Relaxed surfaces of Sn3Lu4O12 (P-1)

Miller indices refer to the conventional cell with roughly a = 6.2 Å, b = 6.4 Å, c = 6.3 Å, alpha = 99.0°, beta = 99.2°, gamma = 100.2°. A slab's termination, or an adsorbate's site, needn't be the most stable one. Unless it was free, the lattice is the bulk crystal's, which may come from another functional.

A (1-20) slab (12 Lu, 36 O and 9 Sn atoms), relaxed in r2SCAN:
57
Lattice="6.1825 0 0 -3.012 12.6277 0 0 0 23.3922" pbc="T T F"
O -0.09 10.621 7.652
O 2.916 12.537 7.79
O 3.193 1.827 7.927
O 3.187 9.157 8.074
O 3.212 5.048 8.196
O -0.392 3.34 8.258
Lu -1.026 12.517 8.325
Lu 1.849 3.403 8.59
O -1.535 7.178 8.603
Sn -1.095 9.203 8.742
Lu 1.882 10.732 8.722
Sn 5.022 1.44 8.758
Sn -1.098 5.213 8.781
Lu 2.4 7.196 8.752
O 0.855 5.561 9.121
O 0.779 8.733 9.361
O 0.977 1.408 9.546
O 0.832 12.507 9.62
O -1.673 10.968 9.748
O 2.104 3.499 10.694
O 4.979 1.964 10.828
O 4.857 5.196 10.823
O 2.398 7.167 10.911
O 2.16 10.503 11.05
O -1.421 8.699 11.172
Lu 1.08 5.327 11.37
Sn 0.84 1.884 11.481
Lu 0.814 8.881 11.626
Sn -2.1 10.687 11.696
Lu 1.168 12.494 11.767
Sn 4.154 6.863 11.911
Lu 3.915 3.419 12.022
O 0.233 0.048 12.22
O -0.178 10.871 12.342
O 2.596 1.58 12.481
O 0.138 3.55 12.57
O 0.016 6.783 12.564
O 2.891 5.248 12.699
O 3.655 10.407 13.644
O 4.017 7.339 13.846
O 1.151 8.867 13.772
O 4.216 0.014 14.031
O 4.139 3.186 14.272
Lu 2.594 1.55 14.64
Sn -0.09 3.534 14.612
Sn -0.027 7.307 14.634
Sn 3.077 12.171 14.65
Lu 0.101 10.643 14.671
O 0.347 1.569 14.789
Lu 3.146 5.344 14.802
O -0.796 5.407 15.134
Lu 3.008 8.858 15.067
O 1.783 3.699 15.196
O -1.205 12.217 15.318
O 1.801 6.92 15.465
O -0.933 8.837 15.602
O 2.073 10.754 15.74

A (1-20) slab with H added as an adsorbate (1 H, 12 Lu, 36 O and 9 Sn atoms), relaxed in r2SCAN with the first 34 atoms held:
58
Lattice="6.1825 0 0 -3.012 12.6277 0 0 0 23.3922" pbc="T T F"
O -0.09 10.621 6.402
O 2.916 12.537 6.54
O 3.193 1.827 6.677
O 3.187 9.157 6.824
O 3.212 5.048 6.946
O -0.392 3.34 7.008
Lu -1.026 12.517 7.075
Lu 1.849 3.403 7.34
O -1.535 7.178 7.353
Sn 5.022 1.44 7.508
Sn -1.098 5.213 7.531
Lu 2.4 7.196 7.502
Sn -1.095 9.203 7.492
Lu 1.882 10.732 7.472
O 0.855 5.561 7.871
O 0.779 8.733 8.111
O 0.977 1.408 8.296
O 0.832 12.507 8.37
O -1.673 10.968 8.498
O 2.104 3.499 9.444
O 4.979 1.964 9.578
O 4.857 5.196 9.573
O 2.398 7.167 9.661
O 2.16 10.503 9.8
O -1.421 8.699 9.922
Lu 1.08 5.327 10.12
Sn 0.84 1.884 10.231
Lu 0.814 8.881 10.376
Sn -2.1 10.687 10.446
Lu 1.168 12.494 10.517
Sn 4.154 6.863 10.661
Lu 3.915 3.419 10.772
O 0.233 0.048 10.97
O -0.178 10.871 11.092
O 2.616 1.552 11.246
O 0.148 3.576 11.325
O 0.041 6.82 11.333
O 2.89 5.249 11.467
O -2.458 10.441 12.474
O 4.028 7.34 12.598
O 1.191 8.942 12.553
O 1.208 12.546 12.832
O 4.153 3.195 13.01
Lu -0.047 10.64 13.339
Sn 3.143 12.276 13.303
O 0.389 1.621 13.44
Lu 2.624 1.605 13.415
Sn -0.065 3.592 13.376
Sn -0.001 7.311 13.406
Lu 3.165 5.323 13.568
Lu 3.037 8.775 13.793
O -0.797 5.445 13.944
O 1.819 3.695 14.02
O -1.19 12.27 14.148
O 1.839 6.937 14.243
O -0.928 8.857 14.367
O 2.075 10.725 14.659
H 2.021 10.956 15.593

A (1-20) slab with H added as an adsorbate (1 H, 12 Lu, 36 O and 9 Sn atoms), relaxed in r2SCAN with the first 34 atoms held:
58
Lattice="6.1825 0 0 -3.012 12.6277 0 0 0 23.3922" pbc="T T F"
O -0.09 10.621 6.402
O 2.916 12.537 6.54
O 3.193 1.827 6.677
O 3.187 9.157 6.824
O 3.212 5.048 6.946
O -0.392 3.34 7.008
Lu -1.026 12.517 7.075
Lu 1.849 3.403 7.34
O -1.535 7.178 7.353
Sn 5.022 1.44 7.508
Sn -1.098 5.213 7.531
Lu 2.4 7.196 7.502
Sn -1.095 9.203 7.492
Lu 1.882 10.732 7.472
O 0.855 5.561 7.871
O 0.779 8.733 8.111
O 0.977 1.408 8.296
O 0.832 12.507 8.37
O -1.673 10.968 8.498
O 2.104 3.499 9.444
O 4.979 1.964 9.578
O 4.857 5.196 9.573
O 2.398 7.167 9.661
O 2.16 10.503 9.8
O -1.421 8.699 9.922
Lu 1.08 5.327 10.12
Sn 0.84 1.884 10.231
Lu 0.814 8.881 10.376
Sn -2.1 10.687 10.446
Lu 1.168 12.494 10.517
Sn 4.154 6.863 10.661
Lu 3.915 3.419 10.772
O 0.233 0.048 10.97
O -0.178 10.871 11.092
O 2.637 1.57 11.283
O 0.01 6.791 11.318
O 0.187 3.515 11.396
O 2.879 5.259 11.447
O 1.075 8.903 12.542
O -2.461 10.418 12.49
O 3.994 7.345 12.588
O 1.206 12.456 12.705
O 4.171 3.265 12.924
Sn -0.079 7.322 13.389
Lu -0.092 10.622 13.365
Lu 3.005 1.526 13.486
Sn -0.063 3.583 13.516
Lu 3.146 5.299 13.538
Sn 2.922 12.054 13.637
Lu 2.933 8.794 13.829
O -0.827 5.473 13.931
O 1.906 3.481 13.979
O -1.366 12.5 14.013
O 1.764 6.867 14.175
O -1.003 8.84 14.382
O 1.932 10.601 14.58
O 5.022 1.083 14.701
H 5.377 1.321 15.563

A (1-20) slab with H added as an adsorbate (1 H, 12 Lu, 36 O and 9 Sn atoms, net moment 1 μB), relaxed in r2SCAN with the first 34 atoms held:
58
Lattice="6.1825 0 0 -3.012 12.6277 0 0 0 23.3922" pbc="T T F"
O -0.09 10.621 6.402
O 2.916 12.537 6.54
O 3.193 1.827 6.677
O 3.187 9.157 6.824
O 3.212 5.048 6.946
O -0.392 3.34 7.008
Lu -1.026 12.517 7.075
Lu 1.849 3.403 7.34
O -1.535 7.178 7.353
Sn 5.022 1.44 7.508
Sn -1.098 5.213 7.531
Lu 2.4 7.196 7.502
Sn -1.095 9.203 7.492
Lu 1.882 10.732 7.472
O 0.855 5.561 7.871
O 0.779 8.733 8.111
O 0.977 1.408 8.296
O 0.832 12.507 8.37
O -1.673 10.968 8.498
O 2.104 3.499 9.444
O 4.979 1.964 9.578
O 4.857 5.196 9.573
O 2.398 7.167 9.661
O 2.16 10.503 9.8
O -1.421 8.699 9.922
Lu 1.08 5.327 10.12
Sn 0.84 1.884 10.231
Lu 0.814 8.881 10.376
Sn -2.1 10.687 10.446
Lu 1.168 12.494 10.517
Sn 4.154 6.863 10.661
Lu 3.915 3.419 10.772
O 0.233 0.048 10.97
O -0.178 10.871 11.092
O 2.634 1.569 11.281
O 0.01 6.792 11.313
O 0.198 3.515 11.401
O 2.879 5.261 11.444
O 1.07 8.903 12.54
O -2.464 10.42 12.493
O 3.998 7.344 12.587
O 1.2 12.454 12.704
O 4.18 3.254 12.905
Sn -0.078 7.318 13.384
Lu -0.102 10.622 13.364
Lu 2.998 1.533 13.49
Sn -0.054 3.571 13.522
Lu 3.149 5.294 13.534
Sn 2.904 12.05 13.655
Lu 2.93 8.79 13.826
O -0.817 5.462 13.913
O 1.919 3.509 14.007
O -1.388 12.507 14.012
O 1.765 6.867 14.168
O -1.004 8.833 14.381
O 1.919 10.586 14.582
O 4.943 1.02 14.748
H 5.31 1.307 15.589

A (1-20) slab with H added as an adsorbate (1 H, 12 Lu, 36 O and 9 Sn atoms, net moment 1 μB), relaxed in HSE06+D4 with the first 34 atoms held:
58
Lattice="6.1825 0 0 -3.012 12.6277 0 0 0 23.3922" pbc="T T F"
O -0.09 10.621 6.402
O 2.916 12.537 6.54
O 3.193 1.827 6.677
O 3.187 9.157 6.824
O 3.212 5.048 6.946
O -0.392 3.34 7.008
Lu -1.026 12.517 7.075
Lu 1.849 3.403 7.34
O -1.535 7.178 7.353
Sn 5.022 1.44 7.508
Sn -1.098 5.213 7.531
Lu 2.4 7.196 7.502
Sn -1.095 9.203 7.492
Lu 1.882 10.732 7.472
O 0.855 5.561 7.871
O 0.779 8.733 8.111
O 0.977 1.408 8.296
O 0.832 12.507 8.37
O -1.673 10.968 8.498
O 2.104 3.499 9.444
O 4.979 1.964 9.578
O 4.857 5.196 9.573
O 2.398 7.167 9.661
O 2.16 10.503 9.8
O -1.421 8.699 9.922
Lu 1.08 5.327 10.12
Sn 0.84 1.884 10.231
Lu 0.814 8.881 10.376
Sn -2.1 10.687 10.446
Lu 1.168 12.494 10.517
Sn 4.154 6.863 10.661
Lu 3.915 3.419 10.772
O 0.233 0.048 10.97
O -0.178 10.871 11.092
O 2.621 1.501 11.181
O 0.029 6.847 11.3
O 0.177 3.546 11.358
O 2.909 5.282 11.433
O -2.484 10.44 12.437
O 4.006 7.412 12.535
O 1.178 8.944 12.546
O 1.234 12.513 12.822
O 4.102 3.18 12.898
Sn 3.165 12.265 13.23
O 0.425 1.557 13.252
Lu -0.033 10.644 13.331
Lu 2.613 1.619 13.362
Sn -0.009 7.315 13.363
Lu 3.147 5.288 13.537
Sn -0.133 3.515 13.558
O -0.829 5.526 13.838
Lu 3.031 8.768 13.77
O 1.846 3.653 13.983
O -1.218 12.236 14.124
O 1.821 6.935 14.185
O -0.921 8.845 14.333
O 2.153 10.771 14.631
H 2.14 11.005 15.561

A (1-20) slab (12 Lu, 36 O and 9 Sn atoms), relaxed in HSE06+D4 with the first 34 atoms held:
57
Lattice="6.1825 0 0 -3.012 12.6277 0 0 0 23.3922" pbc="T T F"
O -0.09 10.621 6.402
O 2.916 12.537 6.54
O 3.193 1.827 6.677
O 3.187 9.157 6.824
O 3.212 5.048 6.946
O -0.392 3.34 7.008
Lu -1.026 12.517 7.075
Lu 1.849 3.403 7.34
O -1.535 7.178 7.353
Sn 5.022 1.44 7.508
Sn -1.098 5.213 7.531
Lu 2.4 7.196 7.502
Sn -1.095 9.203 7.492
Lu 1.882 10.732 7.472
O 0.855 5.561 7.871
O 0.779 8.733 8.111
O 0.977 1.408 8.296
O 0.832 12.507 8.37
O -1.673 10.968 8.498
O 2.104 3.499 9.444
O 4.979 1.964 9.578
O 4.857 5.196 9.573
O 2.398 7.167 9.661
O 2.16 10.503 9.8
O -1.421 8.699 9.922
Lu 1.08 5.327 10.12
Sn 0.84 1.884 10.231
Lu 0.814 8.881 10.376
Sn -2.1 10.687 10.446
Lu 1.168 12.494 10.517
Sn 4.154 6.863 10.661
Lu 3.915 3.419 10.772
O 0.233 0.048 10.97
O -0.178 10.871 11.092
O 2.586 1.586 11.224
O 0.14 3.54 11.31
O 0.008 6.789 11.309
O 2.894 5.248 11.439
O 3.645 10.411 12.374
O 1.152 8.866 12.515
O 4.007 7.331 12.58
O 4.218 0.017 12.768
O 4.145 3.19 13.018
Sn -0.088 3.532 13.337
Lu 2.588 1.553 13.381
Sn -0.018 7.304 13.363
Lu 0.109 10.645 13.406
Sn 3.078 12.177 13.366
O 0.336 1.572 13.517
Lu 3.148 5.343 13.54
O -0.78 5.405 13.846
Lu 3.011 8.86 13.794
O 1.775 3.695 13.927
O -1.214 12.22 14.03
O 1.795 6.917 14.195
O -0.926 8.821 14.321
O 2.086 10.768 14.463
